Relaxed structures: P-6m2 NbN(10-11) on Ia-3 La2O3(110)

8 cells of NbN(10-11) on 1 of La2O3(110), with [5-4-1-6] along [1-1-1]; the film is strained by +4.3% and −3.9% in the plane and −0.2% along its normal. The learned potential PET-MAD placed the film on the substrate, for up to three pairs of terminations. DFT then relaxed up to 6 Å on each side of the interface, with the rest of the substrate held and the rest of the film rigid, and the same atoms of each slab alone.

The interface (40 La, 56 N, 56 Nb and 60 O atoms), relaxed in r2SCAN+rVV10:
212
Lattice="9.8162 0 0 -3.2721 9.2548 0 0 0 44.8" pbc="T T F"
La 1.867 5.608 6.545
O 5.573 0.933 6.596
O 5.866 8.563 6.642
O 4.21 5.542 6.728
La 4.71 3.201 6.785
O -0.43 5.976 6.836
La -1.835 7.83 6.753
La 7.859 1.274 6.948
O 2.182 3.456 6.949
O 6.941 3.511 7.043
La 4.751 7.072 8.343
O -0.828 9.176 8.261
O 2.235 6.875 8.426
O -0.577 2.401 8.571
La -1.573 4.601 8.566
La 1.604 9.248 8.617
O 7.155 6.83 8.666
O 7.274 0.117 8.913
La 1.767 2.192 8.879
O 4.268 2.349 8.898
O 7.106 3.474 10.489
O 4.337 5.976 10.479
La -1.453 7.955 10.457
O -0.543 5.659 10.599
La 8.341 1.429 10.655
O 2.224 3.686 10.728
La 1.822 6.041 10.656
O 0.886 0.883 10.806
O 0.866 8.359 10.791
La 4.739 3.617 10.864
O 4.167 9.246 12.336
La 7.994 4.759 12.408
O -2.488 7.166 12.425
O 4.056 2.019 12.547
La 1.636 2.314 12.636
La 4.908 6.941 12.636
O -0.784 2.609 12.726
O 2.488 6.716 12.847
O 5.649 4.636 12.936
La 1.822 9.123 12.864
La 8.367 1.025 14.411
O 2.377 3.726 14.482
O -0.895 5.52 14.497
O 1.041 0.953 14.572
La 4.722 3.207 14.64
La -1.823 7.834 14.64
O 0.551 8.241 14.708
O 5.993 1.169 14.797
O 5.503 7.937 14.783
La 1.45 5.916 14.868
O 5.76 4.558 16.343
O 8.775 2.271 16.433
La 1.45 2.446 16.415
La 4.908 0 16.644
La -1.636 4.627 16.644
O 2.721 7.071 16.554
O 3.823 2.184 16.733
O 0.784 4.697 16.944
La 5.095 6.809 16.872
O -2.231 6.984 16.854
La 5.095 3.339 18.419
O 1.041 1.318 18.505
O 0.551 8.085 18.49
O 5.993 1.014 18.579
La 8.367 1.421 18.647
La 1.822 6.048 18.647
O 5.503 8.302 18.715
O 7.439 3.735 18.79
O 4.167 5.529 18.805
La -1.823 8.23 18.876
O 0.906 4.647 20.346
La 4.701 0.151 20.389
O 4.075 2.57 20.442
La 1.664 2.352 20.6
O 7.334 6.705 20.598
La 4.902 6.915 20.672
O 9.072 2.082 20.845
La -1.44 4.524 20.808
O 2.493 7.282 20.779
O 2.377 0.018 21.08
O 5.556 0.943 22.458
O 4.278 5.545 22.542
La 1.819 5.656 22.497
O 7.094 3.566 22.554
O 5.688 8.27 22.573
O 2.234 3.323 22.703
O -0.585 5.904 22.737
La -1.852 7.868 22.742
La 7.892 1.184 22.777
La 4.706 3.235 22.755
La 8.189 4.557 24.424
La 1.477 9.088 24.369
O 2.24 6.918 24.505
La 4.751 6.922 24.522
O 8.895 2.188 24.588
La 1.498 2.304 24.661
O 3.85 9.229 24.741
O 4.122 2.134 25.043
O 7.262 6.711 25.013
O -0.897 9.106 24.98
Nb 4.722 3.407 26.623
Nb 2.274 6.723 26.622
Nb -1.883 8.066 26.592
Nb 3.104 1.066 26.746
Nb 8.845 2.282 26.692
Nb 3.912 9.188 26.707
Nb 0.656 4.571 26.824
Nb 6.362 5.706 26.755
N 4.133 5.563 26.886
N 5.702 7.893 26.942
N 1.725 8.979 26.934
N 0.851 0.959 26.966
N 6.598 2.083 27.003
N 2.477 3.211 26.979
N 8.223 4.383 26.997
N 0.037 6.666 26.978
Nb 0.47 8.115 28.516
Nb 9.465 0.04 28.557
Nb 5.391 1.187 28.553
Nb 1.308 2.329 28.586
Nb 7.015 3.499 28.566
Nb 2.951 4.658 28.564
Nb -1.181 5.84 28.561
Nb 4.554 6.974 28.559
N 4.807 3.333 28.824
N -1.757 7.974 28.808
N 3.177 1.008 28.89
N 8.885 2.18 28.885
N 0.726 4.474 28.915
N 6.424 5.657 28.885
N 2.346 6.801 28.862
N 3.977 9.127 28.893
Nb 1.937 0.149 30.466
Nb 7.658 1.314 30.481
Nb 3.576 2.467 30.47
Nb -0.523 3.626 30.483
Nb 5.203 4.787 30.472
Nb 1.118 5.945 30.474
Nb 6.839 7.103 30.469
Nb 2.747 8.251 30.469
N 5.453 1.138 30.775
N 1.371 2.287 30.786
N 7.084 3.453 30.779
N 3.006 4.607 30.781
N -1.093 5.773 30.777
N 4.639 6.921 30.776
N 0.542 8.076 30.762
N 6.275 9.234 30.774
Nb 4.215 0.278 32.373
Nb 0.125 1.435 32.373
Nb 5.851 2.592 32.373
Nb 1.761 3.749 32.373
Nb 7.487 4.906 32.373
Nb 3.397 6.062 32.373
Nb -0.693 7.219 32.373
Nb 5.033 8.376 32.373
N 2.006 0.105 32.683
N 7.732 1.262 32.683
N 3.642 2.418 32.683
N -0.448 3.575 32.683
N 5.278 4.732 32.683
N 1.188 5.889 32.683
N 6.914 7.046 32.683
N 2.824 8.203 32.683
Nb 6.489 0.405 34.279
Nb 2.399 1.562 34.279
Nb 8.125 2.719 34.279
Nb 4.035 3.876 34.279
Nb -0.055 5.032 34.279
Nb 5.671 6.189 34.279
Nb 1.581 7.346 34.279
Nb -2.509 8.503 34.279
N 4.29 0.225 34.583
N 0.2 1.382 34.583
N 5.927 2.539 34.583
N 1.836 3.696 34.583
N 7.562 4.852 34.583
N 3.472 6.009 34.583
N -0.618 7.166 34.583
N 5.109 8.323 34.583
Nb 8.781 0.52 36.199
Nb 4.691 1.677 36.199
Nb 0.6 2.834 36.199
Nb 6.327 3.991 36.199
Nb 2.236 5.148 36.199
Nb -1.854 6.305 36.199
Nb 3.872 7.462 36.199
Nb -0.218 8.618 36.199
N 6.564 0.351 36.489
N 2.474 1.508 36.489
N 8.2 2.665 36.489
N 4.11 3.822 36.489
N 0.02 4.979 36.489
N 5.746 6.136 36.489
N 1.656 7.293 36.489
N -2.434 8.449 36.489
Nb 1.193 0.683 38.069
Nb 6.919 1.839 38.069
Nb 2.829 2.996 38.069
Nb -1.261 4.153 38.069
Nb 4.465 5.31 38.069
Nb 0.375 6.467 38.069
Nb 6.101 7.624 38.069
Nb 2.011 8.781 38.069
N 8.95 0.403 38.304
N 4.86 1.56 38.304
N 0.77 2.717 38.304
N 6.496 3.873 38.304
N 2.406 5.03 38.304
N -1.684 6.187 38.304
N 4.042 7.344 38.304
N -0.048 8.501 38.304

The strained slab of P-6m2 NbN(10-11) alone (56 N and 56 Nb atoms), relaxed in r2SCAN+rVV10:
112
Lattice="9.8162 0 0 -3.2721 9.2548 0 0 0 25.6" pbc="T T F"
Nb 3.067 1.113 6.99
Nb 8.793 2.27 6.99
Nb 4.703 3.427 6.99
Nb 0.613 4.584 6.99
Nb 6.339 5.741 6.99
Nb 2.249 6.898 6.99
Nb -1.841 8.055 6.99
Nb 3.885 9.211 6.99
N 0.865 0.935 7.31
N 6.591 2.092 7.31
N 2.501 3.249 7.31
N 8.227 4.406 7.31
N 4.137 5.563 7.31
N 0.046 6.72 7.31
N 5.773 7.877 7.31
N 1.683 9.034 7.31
Nb 9.456 0.067 8.845
Nb 5.366 1.223 8.845
Nb 1.276 2.38 8.845
Nb 7.002 3.537 8.845
Nb 2.912 4.694 8.845
Nb -1.178 5.851 8.845
Nb 4.548 7.008 8.845
Nb 0.458 8.164 8.845
N 3.147 1.057 9.118
N 8.874 2.214 9.118
N 4.784 3.37 9.118
N 0.693 4.527 9.118
N 6.42 5.684 9.118
N 2.33 6.841 9.118
N -1.761 7.998 9.118
N 3.966 9.155 9.118
Nb 1.931 0.181 10.751
Nb 7.657 1.338 10.751
Nb 3.567 2.495 10.751
Nb -0.523 3.652 10.751
Nb 5.203 4.809 10.751
Nb 1.113 5.966 10.751
Nb 6.839 7.122 10.751
Nb 2.749 8.279 10.751
N 9.538 0.008 11.054
N 5.448 1.165 11.054
N 1.358 2.322 11.054
N 7.084 3.479 11.054
N 2.994 4.636 11.054
N -1.096 5.793 11.054
N 4.63 6.949 11.054
N 0.54 8.106 11.054
Nb 4.209 0.306 12.651
Nb 0.119 1.463 12.651
Nb 5.845 2.619 12.651
Nb 1.755 3.776 12.651
Nb 7.481 4.933 12.651
Nb 3.391 6.09 12.651
Nb -0.699 7.247 12.651
Nb 5.027 8.404 12.651
N 2.001 0.132 12.961
N 7.727 1.289 12.961
N 3.637 2.446 12.961
N -0.454 3.603 12.961
N 5.273 4.76 12.961
N 1.183 5.917 12.961
N 6.909 7.073 12.961
N 2.819 8.23 12.961
Nb 6.483 0.432 14.557
Nb 2.393 1.589 14.557
Nb 8.119 2.746 14.557
Nb 4.029 3.903 14.557
Nb -0.061 5.06 14.557
Nb 5.665 6.217 14.557
Nb 1.575 7.373 14.557
Nb -2.515 8.53 14.557
N 4.285 0.252 14.861
N 0.195 1.409 14.861
N 5.921 2.566 14.861
N 1.831 3.723 14.861
N 7.557 4.88 14.861
N 3.467 6.037 14.861
N -0.624 7.194 14.861
N 5.103 8.35 14.861
Nb 8.775 0.548 16.477
Nb 4.685 1.705 16.477
Nb 0.595 2.862 16.477
Nb 6.321 4.019 16.477
Nb 2.231 5.175 16.477
Nb -1.86 6.332 16.477
Nb 3.867 7.489 16.477
Nb -0.223 8.646 16.477
N 6.558 0.379 16.767
N 2.468 1.536 16.767
N 8.194 2.693 16.767
N 4.104 3.849 16.767
N 0.014 5.006 16.767
N 5.74 6.163 16.767
N 1.65 7.32 16.767
N -2.44 8.477 16.767
Nb 1.187 0.71 18.346
Nb 6.913 1.867 18.346
Nb 2.823 3.024 18.346
Nb -1.267 4.181 18.346
Nb 4.459 5.338 18.346
Nb 0.369 6.494 18.346
Nb 6.095 7.651 18.346
Nb 2.005 8.808 18.346
N 8.944 0.43 18.582
N 4.854 1.587 18.582
N 0.764 2.744 18.582
N 6.49 3.901 18.582
N 2.4 5.058 18.582
N -1.69 6.215 18.582
N 4.036 7.372 18.582
N -0.054 8.528 18.582

The interface (40 La, 56 N, 56 Nb and 60 O atoms), relaxed in r2SCAN+rVV10:
212
Lattice="9.8162 0 0 -3.2721 9.2548 0 0 0 44.8" pbc="T T F"
O 0.89 4.561 6.502
La 4.711 0.272 6.558
O 4.1 2.507 6.57
O 7.115 6.402 6.702
La 1.665 2.4 6.79
La 4.948 6.988 6.763
O 2.652 7.501 6.782
La -1.365 4.477 6.949
O -0.659 2.122 7.04
O 2.568 0.045 7.113
La 1.816 5.771 8.279
O 5.628 8.332 8.445
O 5.627 0.937 8.532
O 4.325 5.663 8.486
La -1.796 7.83 8.569
La 4.753 3.272 8.665
O 2.262 3.368 8.81
O 7.13 3.611 8.761
O -0.551 5.779 8.762
La 8.031 1.32 8.876
O 2.236 6.903 10.425
O -0.788 9.168 10.36
La 4.723 7.082 10.457
O -0.532 2.456 10.583
La 4.898 0.006 10.663
La -1.616 4.638 10.663
O 7.094 6.813 10.713
La 1.826 2.185 10.873
O 4.312 2.358 10.873
O 7.343 0.053 10.956
La -1.45 7.966 12.414
O 7.095 3.458 12.485
O 4.314 5.945 12.5
La 8.367 1.421 12.643
O -0.551 5.642 12.575
La 1.822 6.048 12.643
O 2.231 3.675 12.711
O 0.895 0.901 12.8
O 0.895 8.362 12.785
La 4.722 3.602 12.871
O 4.167 9.246 14.346
La 7.994 4.759 14.418
O -2.488 7.166 14.436
O 4.056 2.019 14.557
La 1.636 2.314 14.646
La 4.908 6.941 14.646
O -0.784 2.609 14.736
O 5.649 4.636 14.947
O 2.488 6.716 14.857
La 1.822 9.123 14.875
La 8.367 1.025 16.422
O 2.377 3.726 16.493
O -0.895 5.52 16.507
O 1.041 0.953 16.582
La 4.722 3.207 16.65
La -1.823 7.834 16.65
O 0.551 8.241 16.718
O 5.993 1.169 16.808
O 5.503 7.937 16.793
La 1.45 5.916 16.879
O 8.775 2.271 18.443
La 1.45 2.446 18.425
O 5.76 4.558 18.354
O 2.721 7.071 18.564
La 4.908 0 18.654
O 3.823 2.184 18.744
La -1.636 4.627 18.654
La 5.095 6.809 18.882
O -2.231 6.984 18.865
O 0.784 4.697 18.954
La 5.106 3.315 20.408
O 1.037 1.343 20.513
O 0.603 8.099 20.544
O 5.995 0.995 20.586
La 8.369 1.418 20.637
La 1.813 6.036 20.671
O 7.456 3.752 20.835
O 4.143 5.494 20.821
La -1.798 8.265 20.817
O 5.517 8.278 20.752
O 4.075 2.455 22.385
La 4.748 0.109 22.48
O 0.805 4.714 22.49
O 7.402 6.634 22.508
La 4.937 6.873 22.655
O 2.545 7.258 22.73
O 2.416 0.05 22.829
O 9.047 2.131 22.785
La 1.631 2.324 22.771
La -1.484 4.467 22.971
La 4.862 3.362 24.398
La -1.757 7.953 24.446
La 1.765 5.807 24.457
O 5.655 8.025 24.613
La 8.206 1.051 24.686
O 2.523 3.491 24.683
O 4.199 5.643 24.698
O 5.563 1.128 25.09
O 7.227 3.452 25.064
O -0.83 5.821 25.084
Nb 2.345 3.248 26.678
Nb -1.547 4.442 26.652
Nb 4.151 5.684 26.721
Nb 5.745 8.01 26.732
Nb 1.668 9.102 26.668
Nb 0.818 1.029 26.848
Nb 6.543 2.193 26.795
Nb 0.031 6.8 26.806
N 7.203 0.025 27.008
N 8.767 2.31 27.032
N 4.647 3.52 26.979
N 0.637 4.608 27.03
N 6.319 5.831 27.027
N 2.259 6.937 26.957
N -1.845 8.12 27.043
N 3.014 1.186 27.056
Nb 8.327 0.906 28.641
Nb 4.245 2.066 28.585
Nb 0.162 3.221 28.633
Nb 5.903 4.38 28.584
Nb 1.829 5.519 28.603
Nb -2.285 6.677 28.597
Nb 3.45 7.84 28.593
Nb -0.633 8.996 28.615
N 6.469 2.232 28.939
N 2.388 3.383 28.918
N 8.118 4.541 28.872
N 4.034 5.696 28.914
N -0.055 6.85 28.928
N 5.664 8.004 28.931
N 1.577 9.169 28.858
N 0.736 1.073 28.965
Nb 6.065 0.778 30.514
Nb 1.985 1.936 30.529
Nb 7.702 3.098 30.52
Nb 3.622 4.247 30.516
Nb -0.469 5.407 30.516
Nb 5.257 6.561 30.521
Nb 1.173 7.717 30.515
Nb -2.926 8.869 30.529
N 8.267 0.956 30.836
N 4.189 2.108 30.816
N 0.095 3.272 30.832
N 5.828 4.425 30.815
N 1.736 5.582 30.818
N -2.352 6.731 30.82
N 3.371 7.896 30.818
N -0.712 9.051 30.826
Nb 3.792 0.656 32.42
Nb -0.298 1.813 32.42
Nb 5.428 2.97 32.42
Nb 1.338 4.126 32.42
Nb 7.064 5.283 32.42
Nb 2.974 6.44 32.42
Nb -1.117 7.597 32.42
Nb 4.61 8.754 32.42
N 6 0.829 32.73
N 1.91 1.986 32.73
N 7.636 3.143 32.73
N 3.546 4.3 32.73
N -0.544 5.457 32.73
N 5.182 6.614 32.73
N 1.092 7.77 32.73
N -2.998 8.927 32.73
Nb 1.517 0.528 34.326
Nb 7.243 1.685 34.326
Nb 3.153 2.842 34.326
Nb -0.937 3.999 34.326
Nb 4.789 5.156 34.326
Nb 0.699 6.312 34.326
Nb 6.425 7.469 34.326
Nb 2.335 8.626 34.326
N 3.716 0.709 34.63
N -0.374 1.866 34.63
N 5.352 3.023 34.63
N 1.262 4.18 34.63
N 6.988 5.336 34.63
N 2.898 6.493 34.63
N -1.192 7.65 34.63
N 4.534 8.807 34.63
Nb 9.043 0.413 36.246
Nb 4.952 1.57 36.246
Nb 0.862 2.727 36.246
Nb 6.588 3.884 36.246
Nb 2.498 5.041 36.246
Nb -1.592 6.198 36.246
Nb 4.134 7.355 36.246
Nb 0.044 8.511 36.246
N 1.442 0.581 36.536
N 7.168 1.738 36.536
N 3.078 2.895 36.536
N -1.012 4.051 36.536
N 4.714 5.208 36.536
N 0.624 6.365 36.536
N 6.35 7.522 36.536
N 2.26 8.679 36.536
Nb 6.816 0.255 38.115
Nb 2.726 1.412 38.115
Nb 8.452 2.569 38.115
Nb 4.362 3.726 38.115
Nb 0.272 4.883 38.115
Nb 5.998 6.039 38.115
Nb 1.908 7.196 38.115
Nb -2.182 8.353 38.115
N 8.875 0.534 38.351
N 4.785 1.691 38.351
N 0.695 2.848 38.351
N 6.421 4.005 38.351
N 2.331 5.162 38.351
N -1.759 6.318 38.351
N 3.967 7.475 38.351
N -0.123 8.632 38.351
